Relaxed surfaces of Ti13Co8Al9 (R3m)

Miller indices refer to the conventional cell with roughly a = 8.4 Å, c = 20.7 Å. A slab's termination, or an adsorbate's site, needn't be the most stable one. Unless it was free, the lattice is the bulk crystal's, which may come from another functional.

A (10-11) slab (18 Al, 16 Co and 26 Ti atoms, net moment 5.2 μB), relaxed in r2SCAN with the first 23 atoms held:
60
Lattice="8.4136 0 0 4.2132 7.3063 0 0 0 27.247" pbc="T T F"
Al 2.001 1.188 11.38
Al 6.414 1.189 11.38
Al 8.419 4.653 11.382
Al 4.212 4.782 12.085
Co 8.413 2.347 12.197
Co 4.209 2.364 12.224
Co 6.304 5.995 12.205
Co 10.535 5.996 12.201
Ti 8.423 7.204 12.382
Ti 8.412 0 13.024
Ti 6.398 3.509 13.022
Ti 10.43 3.514 13.018
Ti 2.477 0.896 14.223
Ti 5.93 0.893 14.229
Ti 8.415 5.194 14.358
Al 4.207 3.001 14.542
Al 5.704 5.639 14.524
Al 11.13 5.643 14.524
Al 8.415 2.339 14.648
Co 2.131 3.566 15.613
Co 6.285 3.557 15.615
Co 4.216 7.201 15.622
Co 8.413 7.273 15.614
Ti 11.083 5.736 7.45
Ti 5.755 5.736 7.451
Al 8.414 0.664 7.603
Al 6.949 3.264 7.563
Al 9.886 3.264 7.564
Ti 4.211 2.879 7.743
Al 8.419 7.239 7.837
Co 2.09 1.187 8.763
Co 6.325 1.188 8.761
Co 8.418 4.812 8.773
Co 4.211 4.897 8.967
Ti 8.416 2.386 9.648
Ti 6.83 6.296 9.824
Ti 10.009 6.295 9.822
Al 4.208 1.405 9.978
Ti 2.595 3.651 10.143
Ti 5.827 3.651 10.144
Ti 4.213 6.859 10.212
Ti 4.205 4.77 16.595
Ti 1.548 1.423 16.716
Ti 6.875 1.416 16.716
Al 8.419 3.801 16.792
Ti 4.212 1.904 17.141
Ti 6.834 6.089 17.076
Ti 10.015 6.087 17.12
Al 2.188 3.589 18.305
Al 6.231 3.593 18.276
Al 4.223 7.093 18.279
Co 2.137 1.088 18.909
Co 6.271 1.111 18.907
Co 4.229 4.76 18.909
Co 8.383 4.852 18.91
Al 8.414 7.219 19.139
Ti 8.402 2.342 19.361
Ti 4.23 2.478 19.817
Ti 6.188 5.893 19.815
Ti 10.66 5.921 19.789

A (0001) slab (18 Al, 16 Co and 26 Ti atoms, net moment 5.9 μB), relaxed in r2SCAN with the first 23 atoms held:
60
Lattice="8.4136 0 0 -4.2068 7.2864 0 0 0 27.3466" pbc="T T F"
Al 2.206 1.282 11.456
Al 6.207 1.282 11.456
Al 4.207 4.746 11.455
Al 0 4.865 12.116
Al 0 0.012 12.172
Co 4.207 2.436 12.277
Co 0 2.468 12.293
Co -2.076 6.066 12.284
Co 2.076 6.066 12.284
Ti 4.207 0.109 13.099
Ti 2.192 3.602 13.105
Ti 6.222 3.602 13.105
Ti 1.622 0.946 14.245
Ti 6.791 0.946 14.245
Ti 4.207 5.449 14.242
Al 0 3.144 14.613
Al -1.492 5.732 14.61
Al 1.492 5.732 14.61
Al 4.207 2.443 14.722
Co 4.207 0 15.716
Co -2.094 3.666 15.718
Co 2.094 3.666 15.718
Co 0 0.006 15.789
Ti -1.52 5.796 7.538
Ti 1.52 5.796 7.538
Al 4.207 0.773 7.602
Ti 0 3.017 7.552
Al 2.727 3.317 7.65
Al 5.686 3.317 7.65
Al 4.207 7.281 7.912
Co 2.118 1.209 8.814
Co 6.296 1.209 8.814
Co 4.207 4.865 8.84
Co 0 4.844 9.047
Ti 4.207 2.432 9.692
Ti 0 1.846 9.881
Ti -2.632 6.386 9.899
Ti 2.632 6.386 9.899
Ti 0 6.898 10.225
Ti -1.773 3.843 10.255
Ti 1.773 3.843 10.255
Ti 0 4.871 16.681
Ti 2.642 1.541 16.764
Ti 5.771 1.541 16.764
Ti 4.207 4.261 16.758
Ti 0 2.041 17.245
Ti -2.447 6.288 17.249
Ti 2.447 6.288 17.249
Al -2.035 3.698 18.393
Al 2.035 3.698 18.393
Al 0 7.223 18.396
Co 2.057 1.204 18.946
Co 6.356 1.204 18.946
Co 4.207 4.927 18.946
Co 0 4.873 18.999
Al 0 0.015 19.154
Al 4.207 2.446 19.244
Ti 0 2.59 19.883
Ti -1.978 6.013 19.885
Ti 1.978 6.013 19.885

A (10-14) slab (27 Al, 24 Co and 39 Ti atoms, net moment 14 μB), relaxed in r2SCAN with the first 30 atoms held:
90
Lattice="8.4136 0 0 0.0064 11.9085 0 0 0 26.0824" pbc="T T F"
Co 0.009 1.438 11.616
Co 4.206 1.492 11.567
Ti 1.562 3.32 11.629
Ti 6.871 3.321 11.629
Ti 4.213 3.893 11.629
Al 2.214 5.989 11.62
Al 6.214 5.989 11.621
Co 0.009 7.435 11.632
Co 4.213 7.407 11.619
Ti 2.198 8.831 11.623
Ti 6.23 8.833 11.617
Al 1.504 11.438 11.619
Al 6.93 11.441 11.618
Ti 4.215 10.978 11.741
Ti 0.009 5.513 13.184
Al 0.007 9.294 13.156
Ti 2.609 1.349 13.362
Ti 5.831 1.361 13.368
Ti 4.212 5.967 13.649
Al 4.214 8.815 13.626
Co 2.121 4.422 13.733
Co 6.304 4.424 13.737
Co 2.084 10.368 13.712
Co 6.344 10.374 13.706
Ti 0.002 0.021 13.814
Al 0.006 2.853 13.84
Ti 1.73 7.391 14.118
Ti 6.69 7.391 14.112
Al 4.212 3.364 14.34
Al 4.217 11.305 14.515
Al 2.566 5.765 7.16
Al 5.862 5.765 7.16
Al 2.039 0.119 7.384
Al 6.382 0.12 7.385
Ti 2.538 9.043 7.443
Ti 5.892 9.043 7.444
Ti 0.009 10.041 7.411
Ti 2 2.938 7.458
Ti 6.426 2.94 7.46
Co 0.009 7.524 7.508
Co 0.005 1.43 7.619
Co 4.211 1.383 7.681
Ti 0.007 5.055 7.658
Co 4.214 7.395 7.75
Ti 4.217 11.431 8.917
Al 4.212 3.365 8.965
Ti 1.606 7.295 9.212
Ti 6.824 7.296 9.211
Ti 0.004 0.032 9.411
Al 0.007 2.871 9.433
Co 2.113 4.438 9.445
Co 6.314 4.436 9.446
Ti 4.215 5.972 9.53
Co 2.126 10.341 9.479
Co 6.306 10.34 9.478
Al 4.214 8.826 9.658
Ti 2.48 1.463 9.855
Ti 5.941 1.466 9.858
Al 0.009 9.34 10.106
Al 0.007 5.337 10.368
Al 2.004 0.01 15.822
Al 6.418 0.01 15.822
Ti 6.424 2.85 15.849
Al 2.724 5.482 15.811
Al 5.704 5.486 15.81
Co 4.212 7.343 15.837
Co 0.012 7.42 15.788
Co 0.004 1.401 15.877
Co 4.212 1.453 15.857
Ti 2 2.849 15.851
Ti 2.716 9.257 15.854
Ti 5.701 9.253 15.857
Ti 8.417 9.85 15.94
Ti 0.005 4.994 16.05
Al 4.218 3.379 17.414
Ti 4.221 11.423 17.452
Ti 1.674 7.355 17.556
Ti 6.764 7.357 17.55
Co 1.997 4.421 17.743
Co 6.434 4.425 17.746
Co 1.969 10.289 17.732
Co 6.475 10.277 17.732
Ti 0.019 11.864 17.882
Al 0.011 2.884 18.002
Ti 4.213 5.988 17.993
Ti 2.394 1.474 18.174
Ti 6.049 1.482 18.175
Al 4.203 8.742 18.15
Al 0.007 5.502 18.737
Al 0.019 9.179 18.666

A (11-20) slab (27 Al, 24 Co and 39 Ti atoms, net moment 6.2 μB), relaxed in r2SCAN with the first 30 atoms held:
90
Lattice="8.434 0 0 0.0344 11.9085 0 0 0 25.8308" pbc="T T F"
Co 2.018 1.461 11.56
Co 6.3 1.472 11.566
Al 0.499 3.324 11.562
Al 3.532 3.351 11.559
Ti 6.245 3.873 11.56
Ti 4.231 5.953 11.561
Ti 8.282 5.961 11.561
Co 2.051 7.372 11.557
Co 6.264 7.386 11.563
Al 4.262 8.8 11.561
Al 8.265 8.793 11.559
Ti 6.153 10.958 11.562
Al 3.38 11.293 11.558
Ti 0.494 11.451 11.558
Al 2.042 5.466 13.055
Ti 2.042 9.254 13.109
Ti 4.503 1.333 13.162
Ti 7.971 1.423 13.291
Co 8.385 4.404 13.638
Al 6.258 5.967 13.561
Ti 6.264 8.81 13.579
Co 4.141 4.407 13.651
Co 4.178 10.352 13.691
Co 8.371 10.362 13.675
Al 2.022 0.013 13.768
Ti 2.035 2.857 13.753
Ti 3.764 7.377 14.044
Ti 0.297 7.299 14.147
Ti 6.241 3.299 14.212
Al 6.274 11.416 14.274
Al 4.611 9.103 7.23
Al 7.679 9.339 7.16
Al 7.586 5.384 7.282
Ti 4.663 5.681 7.314
Ti 0.011 0.033 7.369
Al 4.01 2.788 7.396
Al 8.411 2.811 7.351
Ti 1.931 4.891 7.425
Ti 1.984 9.876 7.363
Ti 4.019 11.889 7.4
Co 1.988 1.482 7.563
Co 2.307 7.364 7.621
Co 6.196 1.514 7.654
Co 6.305 7.409 7.694
Al 6.285 11.367 8.795
Ti 6.216 3.343 8.874
Ti 0.291 7.31 8.883
Ti 3.862 7.346 9.168
Al 2.007 0.008 9.367
Ti 2.019 2.861 9.369
Co 4.16 4.459 9.425
Co 4.163 10.397 9.407
Co 8.391 10.375 9.441
Co 8.376 4.427 9.492
Ti 6.287 8.813 9.528
Al 6.289 5.936 9.597
Ti 7.952 1.414 9.794
Ti 4.517 1.296 9.922
Al 2.042 5.505 10.045
Ti 2.039 9.234 9.97
Al 4.024 2.862 15.739
Al 7.48 5.33 15.718
Co 2.093 7.409 15.743
Co 6.267 7.453 15.743
Ti 0.003 0.014 15.812
Ti 4.045 0.016 15.795
Co 6.238 1.445 15.782
Co 2.037 1.46 15.797
Al 0.02 2.832 15.755
Ti 4.673 5.513 15.763
Al 4.751 9.283 15.753
Al 7.76 9.315 15.751
Ti 1.815 5.003 15.857
Ti 2.044 9.806 15.851
Ti 0.262 7.195 17.283
Ti 6.273 3.334 17.355
Al 6.268 11.444 17.433
Ti 3.812 7.385 17.48
Co 0.136 4.521 17.652
Co 4.038 4.483 17.688
Co 0.065 10.384 17.681
Co 4.046 10.38 17.688
Ti 2.054 2.96 17.781
Al 2.079 11.888 17.849
Al 6.251 6.004 18.045
Ti 6.295 8.819 17.956
Ti 4.392 1.451 18.132
Ti 8.126 1.397 18.159
Ti 2.021 9.228 18.42
Al 2.071 5.677 18.581

A (10-17) slab (36 Al, 32 Co and 52 Ti atoms, net moment 13.5 μB), relaxed in r2SCAN with the first 45 atoms held:
120
Lattice="8.4136 0 0 4.2132 18.3419 0 0 0 25.5424" pbc="T T F"
Al 8.421 14.356 10.768
Al 2.717 4.861 10.948
Al 5.704 4.858 10.95
Ti 4.216 11.041 11.098
Al 8.424 16.984 11.061
Ti 8.415 4.439 11.175
Ti 8.419 11.59 11.445
Ti 2.017 2.323 11.547
Ti 6.398 2.322 11.553
Ti 5.937 13.084 11.574
Ti 10.897 13.082 11.568
Co 8.413 0.935 11.877
Co 4.209 0.966 11.882
Co 6.328 10.106 11.882
Co 10.511 10.108 11.886
Ti 1.624 7.043 12.23
Ti 6.816 7.03 12.228
Al 6.214 17.898 12.205
Al 10.627 17.897 12.204
Al 4.212 8.603 12.347
Al 8.419 9.215 12.717
Ti 4.213 15.86 12.694
Ti 6.871 15.303 12.826
Ti 9.975 15.302 12.826
Al 4.207 3.125 12.939
Ti 4.209 5.841 12.973
Co 2.131 4.302 13.225
Co 6.285 4.298 13.233
Co 4.206 13.509 13.186
Co 8.422 13.468 13.245
Al 8.415 2.767 13.506
Al 6.923 11.613 13.686
Al 9.911 11.611 13.688
Al 8.417 5.395 13.799
Ti 8.423 17.793 13.836
Ti 4.209 11.191 13.912
Ti 8.412 0.001 14.183
Ti 2.477 1.493 14.306
Ti 5.93 1.495 14.312
Ti 2.191 9.075 14.291
Ti 6.224 9.075 14.285
Co 4.207 7.688 14.615
Co 8.416 7.718 14.62
Co 6.304 16.861 14.624
Co 10.535 16.858 14.62
Al 8.415 7.75 7.529
Ti 1.917 1.597 7.61
Ti 6.508 1.604 7.61
Ti 8.418 10.6 7.634
Al 5.867 16.693 7.914
Al 10.978 16.692 7.909
Al 4.213 7.586 7.965
Co 8.419 18.333 8.039
Co 8.419 0.122 8.128
Co 6.413 9.034 8.087
Co 10.422 9.031 8.088
Ti 8.422 4.261 8.233
Al 4.213 10.241 8.236
Ti 8.428 16.019 8.522
Ti 4.207 4.832 8.662
Ti 1.809 6.283 8.82
Ti 6.616 6.272 8.824
Ti 6.401 13.952 8.843
Ti 10.44 13.958 8.838
Co 1.989 3.396 9.214
Co 6.436 3.391 9.219
Co 8.42 12.516 9.243
Co 4.214 12.501 9.335
Al 6.392 11.196 9.414
Al 10.449 11.2 9.413
Ti 2.537 0.241 9.646
Ti 5.895 0.245 9.644
Al 8.419 1.923 9.636
Al 4.212 2.348 9.633
Ti 8.423 9.237 9.863
Ti 2.656 8.53 10.114
Ti 5.78 8.521 10.114
Al 4.212 14.707 10.228
Ti 4.215 17.394 10.16
Co 8.423 6.798 10.409
Co 6.307 15.879 10.438
Co 10.531 15.884 10.433
Co 4.211 6.694 10.546
Al 2.204 6.338 14.946
Al 6.218 6.342 14.942
Ti 5.736 13.828 15.014
Ti 11.097 13.826 15.015
Al 8.422 15.366 15.086
Ti 1.511 3.713 15.525
Ti 6.862 3.717 15.539
Ti 4.19 4.358 15.527
Al 8.414 9.939 15.509
Al 4.21 16.104 15.491
Ti 8.416 12.656 15.7
Co 8.395 1.898 15.931
Co 4.202 1.952 15.883
Co 6.342 11.014 16.01
Co 10.49 11.006 16.017
Al 4.219 9.509 16.31
Al 6.981 0.035 16.523
Al 1.464 0.077 16.525
Ti 8.43 17.953 16.516
Ti 8.421 6.23 16.634
Al 4.21 11.998 16.618
Ti 4.235 6.772 16.922
Ti 6.684 8.377 16.917
Ti 10.166 8.395 16.911
Co 4.207 14.306 16.92
Ti 6.431 15.812 16.988
Ti 10.404 15.802 17.002
Co 2.276 5.14 17.178
Co 6.218 5.22 17.165
Co 8.418 14.384 17.223
Ti 5.852 2.341 17.55
Ti 2.591 2.441 17.559
Al 6.367 13.109 17.599
Al 10.465 13.101 17.6
Al 8.402 3.773 17.749
Ti 8.416 11.239 17.85
Al 4.301 4.412 18.358

A (21-31) slab (36 Al, 32 Co and 52 Ti atoms, net moment 14.1 μB), relaxed in r2SCAN with the first 46 atoms held:
120
Lattice="8.434 0 0 -4.1686 18.3492 0 0 0 25.5585" pbc="T T F"
Ti 4.5 1.904 10.723
Co 2.051 8.14 10.915
Co 6.264 8.155 10.918
Co -0.015 17.319 10.891
Co 4.175 17.325 10.904
Ti 4.538 14.22 11.132
Ti -0.152 6.767 11.243
Ti 4.231 6.759 11.245
Ti -0.429 14.337 11.237
Ti 2.07 15.84 11.358
Ti 6.245 4.734 11.721
Ti -2.159 16.374 11.703
Al 0.499 4.2 11.848
Al 3.532 4.226 11.84
Ti 2.042 10.327 11.995
Al 2.057 13.075 12.024
Co 2.018 2.386 12.274
Co 6.3 2.399 12.277
Co -0.063 11.536 12.292
Co 4.178 11.529 12.31
Ti -2.17 10.002 12.554
Al -2.16 12.699 12.633
Al 3.345 0.365 12.748
Ti 0.46 0.519 12.711
Ti 6.118 0.04 12.829
Al 2.042 6.627 12.81
Al 6.258 7.232 13.188
Ti 3.764 8.714 13.335
Al 0.059 16.288 13.322
Al 4.062 16.281 13.322
Ti 0.297 8.662 13.453
Co -0.049 5.728 13.622
Co 4.141 5.733 13.634
Co -2.152 14.898 13.645
Co 2.061 14.913 13.648
Ti 4.503 2.629 13.862
Ti -0.463 2.746 13.967
Ti 0.028 13.517 13.975
Ti 4.079 13.525 13.973
Ti 2.035 4.249 14.088
Ti 6.241 4.783 14.433
Ti 2.042 11.492 14.451
Al -0.671 10.984 14.57
Al 4.73 10.958 14.579
Ti -2.161 17.085 14.725
Al 2.022 1.483 14.754
Al -2.067 11.509 7.277
Ti 2.307 4.785 7.736
Al 2.048 12.037 7.786
Al 0.021 2.776 7.932
Al 4.104 2.666 7.951
Ti -0.44 13.572 7.968
Ti 4.531 13.334 8.214
Co -0.11 10.621 8.346
Co 2.038 1.466 8.375
Co 4.374 10.721 8.385
Ti 4.044 0.047 8.5
Ti 0.011 0.084 8.475
Co 6.256 1.561 8.489
Ti 0.297 7.462 8.601
Ti 3.822 7.47 8.601
Ti 6.284 9.101 8.641
Ti 2.085 9.56 8.872
Al 3.513 15.847 8.989
Ti -2.152 16.251 9.003
Al 0.607 15.821 9.051
Ti 6.261 3.636 9.219
Al 6.264 6.305 9.213
Co -0.058 4.818 9.537
Co 4.083 4.808 9.451
Co -2.09 13.944 9.624
Co 2.07 13.968 9.567
Ti 1.997 3.2 9.826
Al 2.025 5.948 10.009
Ti -2.4 11.579 10.05
Ti 0.429 12.12 9.983
Al 3.282 11.921 10.099
Al 2.08 18.156 10.051
Al 2.025 0.43 10.448
Ti 7.943 1.912 10.591
Al -0.16 9.511 10.597
Al 4.243 9.482 10.598
Co 2.072 9.155 14.998
Co 6.274 9.183 14.981
Co 4.199 18.316 15.032
Co -0.033 18.329 15.068
Ti 2.089 16.797 15.304
Al 6.254 1.104 15.414
Al -0.965 7.079 15.428
Ti 4.697 7.24 15.42
Ti 1.831 6.79 15.637
Al -2.156 13.545 15.848
Al 2.031 13.926 15.86
Al 4.023 4.669 16.042
Ti -0.31 15.546 15.993
Al 0.027 4.661 16.082
Ti 4.424 15.496 16.076
Co 6.243 3.355 16.191
Co 2.035 3.337 16.295
Co 4.079 12.447 16.281
Co 0.02 12.487 16.306
Ti 0.233 9.271 16.548
Ti 0.005 1.96 16.695
Ti 4.061 1.981 16.689
Ti 3.821 9.461 16.676
Ti -2.163 11.034 16.832
Ti 2.047 0 17.155
Ti 2.034 11.48 17.188
Co 0.159 6.788 17.442
Co 2.053 15.789 17.4
Co -2.142 15.952 17.371
Ti 6.249 5.484 17.45
Co 3.981 6.755 17.453
Al 6.254 8.255 17.533
Al 0.539 17.701 17.493
Al 3.631 17.716 17.494
Ti 2.082 5.229 17.932
Ti 0.259 14.088 17.983
Al 2.051 8.103 18.144
Al 3.409 13.872 18.073
